Relaxed point defects in TiC2Be2 (Pnnm)

Each is one defect in a periodic cell, named by the atoms that it adds and removes. Nearby atoms may have rearranged, and its site needn't be the most stable one. Unless it was free, the lattice is the bulk crystal's, which may come from another functional.

One interstitial H atom (Be16C16HTi8), relaxed in r2SCAN with the lattice free:
41
Lattice="-0.0111 4.8507 6.0192 0.0112 -4.8507 6.0191 6.3328 4.8355 0.0001" pbc="T T T"
Ti 3.353 2.37 1.543
Be 1.938 0.341 1.554
Ti 0.032 0.03 3.006
C 2.077 1.272 3.01
Be 5.267 2.152 3.012
Be 1.244 2.822 2.999
C 4.184 3.56 3.002
C 0.942 -1.115 4.511
Be 4.342 -0.321 4.511
Be 1.991 0.334 4.501
C 5.219 1.192 4.514
Ti 3.297 2.347 4.514
C 0.922 3.728 4.504
Be 4.378 4.48 4.499
C 5.178 6.043 4.51
Be 1.323 -1.997 6.013
C 4.174 -1.28 6.013
Ti 0.079 0.06 6.013
C 2.058 1.255 6.013
Be 5.244 2.158 6.013
Be 1.231 2.816 6.013
C 4.146 3.567 6.013
H 3.024 5.571 6.013
C 2.025 6.087 6.013
Be 5.242 7.017 6.013
C 0.943 -1.115 7.514
Be 4.342 -0.321 7.514
Be 1.991 0.334 7.524
C 5.22 1.192 7.512
Ti 3.298 2.347 7.511
C 0.922 3.728 7.522
Be 4.378 4.48 7.526
C 5.178 6.043 7.515
Ti 0.032 0.03 9.019
C 2.077 1.272 9.015
Be 5.267 2.152 9.013
Be 1.244 2.822 9.026
C 4.185 3.56 9.023
Be 1.938 0.341 10.471
Ti 3.353 2.37 10.482
Ti 0.019 0.015 12.032
